Relaxed structures from a DFT study of B2 adsorbed on Si-terminated C54-TiSi2(111)

They can include metastable forms and reference structures, such as a clean host or a free molecule. Learned potentials proposed many of the starting structures, and made any amorphous part.

A slab (B2Si48Ti24), relaxed in rev-vdW-DF2 with the first 30 atoms held:
74
Lattice="11.8869 0 0 -3.2621 11.4608 0 0 0 20" pbc="T T F"
Si 0.07 2.651 6
Si 6.014 2.651 6
Si 2.945 6.471 6
Si 8.889 6.471 6
Si -0.123 10.292 6
Si 5.82 10.292 6
Si 3.042 1.896 6.934
Si 8.986 1.896 6.934
Si -0.026 5.716 6.934
Si 5.917 5.716 6.934
Si 2.849 9.536 6.934
Si 8.792 9.536 6.934
Ti 5.072 0.384 7.256
Ti 11.016 0.384 7.256
Ti 2.004 4.204 7.256
Ti 7.947 4.204 7.256
Ti -1.065 8.024 7.256
Ti 4.879 8.024 7.256
Ti -0.968 3.448 8.19
Ti 4.975 3.448 8.19
Ti 1.907 7.269 8.19
Ti 7.85 7.269 8.19
Ti -1.162 11.089 8.19
Ti 4.782 11.089 8.19
Si 1.062 1.936 8.512
Si 7.005 1.936 8.512
Si 3.937 5.757 8.512
Si 9.88 5.757 8.512
Si 0.868 9.577 8.512
Si 6.812 9.577 8.512
Si 3.821 8.844 9.444
Si 4.005 1.209 9.453
Si 9.934 1.189 9.461
Si 0.913 5.02 9.453
Si 6.886 5.029 9.459
Si -2.14 8.852 9.461
Si 8.86 3.431 9.73
Si 2.917 3.452 9.709
Si -0.166 7.262 9.733
Si 5.799 7.268 9.745
Si 8.674 11.088 9.726
Si 2.745 11.095 9.763
Si -0.074 2.7 10.537
Si 5.908 2.698 10.537
Si 8.761 6.522 10.529
Si 5.673 10.291 10.509
Si 2.817 6.477 10.555
Si -0.232 10.415 10.639
Ti 1.774 8.829 10.961
Ti 1.952 1.22 11.073
Ti 7.944 1.164 11.142
Ti -1.1 4.987 11.112
Ti 4.89 5.005 11.136
Ti 7.756 8.831 11.162
Ti 4.947 0.433 11.91
Ti 10.917 0.415 11.901
Ti 1.911 4.256 11.899
Ti 7.822 4.265 11.899
Ti 4.659 8.078 11.924
Ti -1.079 8.081 11.977
Si 3.843 2.704 12.2
Si 9.784 2.726 12.256
Si 6.669 6.568 12.302
Si -2.155 10.397 12.253
Si 0.735 6.409 12.36
Si 3.394 10.238 12.697
Si 5.849 10.326 12.832
Si 0.241 2.605 12.894
Si 6.18 2.587 12.898
Si 9.025 6.451 12.878
Si 3.235 6.197 12.964
B 2.651 8.226 13.018
B 0.985 8.225 13.11
Si 0.27 10.099 13.085

A slab (B2Si48Ti24), relaxed in rev-vdW-DF2 with the first 30 atoms held:
74
Lattice="11.8869 0 0 -3.2621 11.4608 0 0 0 20" pbc="T T F"
Si 0.07 2.651 6
Si 6.014 2.651 6
Si 2.945 6.471 6
Si 8.889 6.471 6
Si -0.123 10.292 6
Si 5.82 10.292 6
Si 3.042 1.896 6.934
Si 8.986 1.896 6.934
Si -0.026 5.716 6.934
Si 5.917 5.716 6.934
Si 2.849 9.536 6.934
Si 8.792 9.536 6.934
Ti 5.072 0.384 7.256
Ti 11.016 0.384 7.256
Ti 2.004 4.204 7.256
Ti 7.947 4.204 7.256
Ti -1.065 8.024 7.256
Ti 4.879 8.024 7.256
Ti -0.968 3.448 8.19
Ti 4.975 3.448 8.19
Ti 1.907 7.269 8.19
Ti 7.85 7.269 8.19
Ti -1.162 11.089 8.19
Ti 4.782 11.089 8.19
Si 1.062 1.936 8.512
Si 7.005 1.936 8.512
Si 3.937 5.757 8.512
Si 9.88 5.757 8.512
Si 0.868 9.577 8.512
Si 6.812 9.577 8.512
Si 4.015 1.203 9.444
Si 9.94 1.211 9.46
Si 0.936 5.029 9.453
Si 6.865 5.009 9.461
Si -2.155 8.839 9.452
Si 3.817 8.849 9.459
Si 8.867 3.448 9.726
Si -0.151 7.272 9.709
Si 5.791 7.251 9.73
Si 2.731 11.088 9.745
Si 8.652 11.082 9.733
Si 2.939 3.454 9.763
Si 5.867 2.651 10.509
Si 2.84 6.519 10.537
Si 8.744 6.519 10.537
Si 5.693 10.342 10.53
Si -0.04 2.774 10.638
Si -0.251 10.297 10.555
Ti 1.967 1.187 10.96
Ti -1.117 5.039 11.073
Ti 4.875 4.986 11.141
Ti 1.823 8.825 11.137
Ti 7.719 8.807 11.112
Ti 7.949 1.189 11.16
Ti 4.853 0.437 11.925
Ti 7.846 4.234 11.9
Ti 1.879 4.252 11.91
Ti -1.158 8.075 11.899
Ti 4.752 8.085 11.899
Ti 11.001 0.44 11.977
Si 0.775 6.524 12.198
Si 9.924 2.756 12.253
Si 6.715 6.547 12.256
Si 3.601 10.389 12.302
Si -2.332 10.229 12.36
Si 3.588 2.595 12.694
Si 6.042 2.684 12.833
Si 3.112 6.405 12.898
Si 9.059 6.425 12.894
Si 5.957 10.27 12.878
B 2.843 0.583 13.018
Si 0.168 10.015 12.964
B 1.177 0.584 13.11
Si 0.463 2.458 13.085

A slab (B2Si48Ti24), relaxed in rev-vdW-DF2 with the first 30 atoms held:
74
Lattice="11.8869 0 0 -3.2621 11.4608 0 0 0 20" pbc="T T F"
Si 0.07 2.651 6
Si 6.014 2.651 6
Si 2.945 6.471 6
Si 8.889 6.471 6
Si -0.123 10.292 6
Si 5.82 10.292 6
Si 3.042 1.896 6.934
Si 8.986 1.896 6.934
Si -0.026 5.716 6.934
Si 5.917 5.716 6.934
Si 2.849 9.536 6.934
Si 8.792 9.536 6.934
Ti 5.072 0.384 7.256
Ti 11.016 0.384 7.256
Ti 2.004 4.204 7.256
Ti 7.947 4.204 7.256
Ti -1.065 8.024 7.256
Ti 4.879 8.024 7.256
Ti -0.968 3.448 8.19
Ti 4.975 3.448 8.19
Ti 1.907 7.269 8.19
Ti 7.85 7.269 8.19
Ti -1.162 11.089 8.19
Ti 4.782 11.089 8.19
Si 1.062 1.936 8.512
Si 7.005 1.936 8.512
Si 3.937 5.757 8.512
Si 9.88 5.757 8.512
Si 0.868 9.577 8.512
Si 6.812 9.577 8.512
Si -2.158 8.852 9.448
Si 3.982 1.221 9.455
Si 9.926 1.219 9.453
Si 0.923 5.033 9.461
Si 6.878 5.018 9.456
Si 3.85 8.855 9.453
Si 2.913 3.462 9.737
Si 8.87 3.463 9.739
Si -0.17 7.272 9.746
Si 5.808 7.252 9.722
Si 2.713 11.076 9.74
Si 8.658 11.111 9.716
Si -0.06 2.713 10.539
Si 5.891 2.674 10.536
Si 2.846 6.503 10.544
Si 8.77 6.516 10.545
Si -0.283 10.359 10.537
Si 5.721 10.353 10.51
Ti 1.825 8.807 11.038
Ti 1.975 1.195 11.141
Ti 4.878 4.979 11.116
Ti 7.707 8.808 11.114
Ti 7.93 1.167 11.161
Ti -1.057 5.037 11.154
Ti 4.904 0.412 11.936
Ti 10.854 0.477 11.872
Ti 1.864 4.297 11.912
Ti 7.801 4.268 11.899
Ti -1.21 8.122 11.949
Ti 4.775 8.095 11.87
Si 3.786 2.74 12.259
Si 9.747 2.77 12.268
Si 6.671 6.547 12.272
Si -2.405 10.381 12.251
Si 0.759 6.604 12.42
Si 3.586 10.364 12.357
Si 0.193 2.644 12.899
Si 6.111 2.63 12.897
Si 3.169 6.413 12.901
Si 9.004 6.439 12.911
Si 5.953 10.258 12.873
Si -0.161 10.326 13.023
B 0.778 8.525 13.07
B 1.791 9.84 13.095

A slab (B2Si48Ti24), relaxed in rev-vdW-DF2 with the first 30 atoms held:
74
Lattice="11.8869 0 0 -3.2621 11.4608 0 0 0 20" pbc="T T F"
Si 0.07 2.651 6
Si 6.014 2.651 6
Si 2.945 6.471 6
Si 8.889 6.471 6
Si -0.123 10.292 6
Si 5.82 10.292 6
Si 3.042 1.896 6.934
Si 8.986 1.896 6.934
Si -0.026 5.716 6.934
Si 5.917 5.716 6.934
Si 2.849 9.536 6.934
Si 8.792 9.536 6.934
Ti 5.072 0.384 7.256
Ti 11.016 0.384 7.256
Ti 2.004 4.204 7.256
Ti 7.947 4.204 7.256
Ti -1.065 8.024 7.256
Ti 4.879 8.024 7.256
Ti -0.968 3.448 8.19
Ti 4.975 3.448 8.19
Ti 1.907 7.269 8.19
Ti 7.85 7.269 8.19
Ti -1.162 11.089 8.19
Ti 4.782 11.089 8.19
Si 1.062 1.936 8.512
Si 7.005 1.936 8.512
Si 3.937 5.757 8.512
Si 9.88 5.757 8.512
Si 0.868 9.577 8.512
Si 6.812 9.577 8.512
Si 9.931 1.202 9.437
Si 4.015 1.21 9.473
Si 0.929 5.036 9.463
Si 6.871 5.03 9.453
Si -2.142 8.839 9.459
Si 3.79 8.84 9.459
Si 2.918 3.439 9.738
Si 8.862 3.458 9.709
Si 5.795 7.277 9.725
Si 2.742 11.085 9.732
Si 8.651 11.076 9.712
Si -0.145 7.274 9.755
Si 5.92 2.698 10.532
Si 2.822 6.519 10.548
Si 8.771 6.52 10.546
Si -0.248 10.319 10.523
Si 5.679 10.319 10.541
Si -0.063 2.71 10.578
Ti 1.944 1.151 11.083
Ti 7.947 1.174 11.101
Ti -1.071 5.013 11.148
Ti 4.871 5.002 11.132
Ti 7.729 8.813 11.107
Ti 1.789 8.843 11.169
Ti 10.82 0.433 11.864
Ti 4.995 0.489 11.899
Ti 1.895 4.222 11.931
Ti 7.839 4.295 11.873
Ti -1.194 8.126 11.925
Ti 4.74 8.076 11.896
Si 9.784 2.761 12.218
Si -2.392 10.4 12.243
Si 0.737 6.555 12.295
Si 6.702 6.578 12.26
Si 3.638 10.369 12.273
Si 3.931 2.8 12.411
Si 6.313 2.58 12.898
Si 3.068 6.447 12.913
Si 9.04 6.466 12.911
Si 5.97 10.209 12.906
Si -0.068 10.413 12.939
Si 0.217 2.414 12.957
B 3.129 1 13.102
B 2.183 2.319 13.212

A slab (B2Si48Ti24), relaxed in rev-vdW-DF2 with the first 30 atoms held:
74
Lattice="11.8869 0 0 -3.2621 11.4608 0 0 0 20" pbc="T T F"
Si 0.07 2.651 6
Si 6.014 2.651 6
Si 2.945 6.471 6
Si 8.889 6.471 6
Si -0.123 10.292 6
Si 5.82 10.292 6
Si 3.042 1.896 6.934
Si 8.986 1.896 6.934
Si -0.026 5.716 6.934
Si 5.917 5.716 6.934
Si 2.849 9.536 6.934
Si 8.792 9.536 6.934
Ti 5.072 0.384 7.256
Ti 11.016 0.384 7.256
Ti 2.004 4.204 7.256
Ti 7.947 4.204 7.256
Ti -1.065 8.024 7.256
Ti 4.879 8.024 7.256
Ti -0.968 3.448 8.19
Ti 4.975 3.448 8.19
Ti 1.907 7.269 8.19
Ti 7.85 7.269 8.19
Ti -1.162 11.089 8.19
Ti 4.782 11.089 8.19
Si 1.062 1.936 8.512
Si 7.005 1.936 8.512
Si 3.937 5.757 8.512
Si 9.88 5.757 8.512
Si 0.868 9.577 8.512
Si 6.812 9.577 8.512
Si 4.018 1.195 9.439
Si 0.981 5.009 9.427
Si 6.857 5.043 9.447
Si 3.779 8.851 9.434
Si 9.932 1.213 9.47
Si -2.151 8.832 9.463
Si 2.939 3.43 9.725
Si 8.834 3.449 9.741
Si -0.149 7.247 9.723
Si 5.78 7.287 9.709
Si 2.713 11.077 9.714
Si 8.667 11.085 9.733
Si 5.867 2.709 10.526
Si 2.808 6.52 10.532
Si -0.257 10.285 10.528
Si 5.666 10.328 10.532
Si 0.022 2.627 10.651
Si 8.765 6.535 10.738
Ti -1.031 4.984 10.997
Ti 2.064 1.132 11.082
Ti 7.88 1.163 11.059
Ti 4.847 5.007 11.133
Ti 1.803 8.813 11.121
Ti 7.721 8.864 11.115
Ti 4.931 0.43 11.89
Ti 10.891 0.459 11.895
Ti 1.887 4.238 11.882
Ti -1.238 8.007 11.916
Ti 4.675 8.095 11.863
Ti 7.869 4.321 11.967
Si 6.684 6.609 12.182
Si 3.811 2.722 12.294
Si 0.747 6.522 12.255
Si -2.33 10.394 12.264
Si 3.622 10.392 12.252
Si 9.535 2.509 12.465
B 9.678 5.924 12.654
Si 6.163 2.605 12.871
Si 3.085 6.383 12.884
Si -0.012 10.244 12.885
Si 5.97 10.251 12.884
B 9.89 4.345 12.992
Si -0.183 3.337 13.058
Si 8.564 7.455 13.357
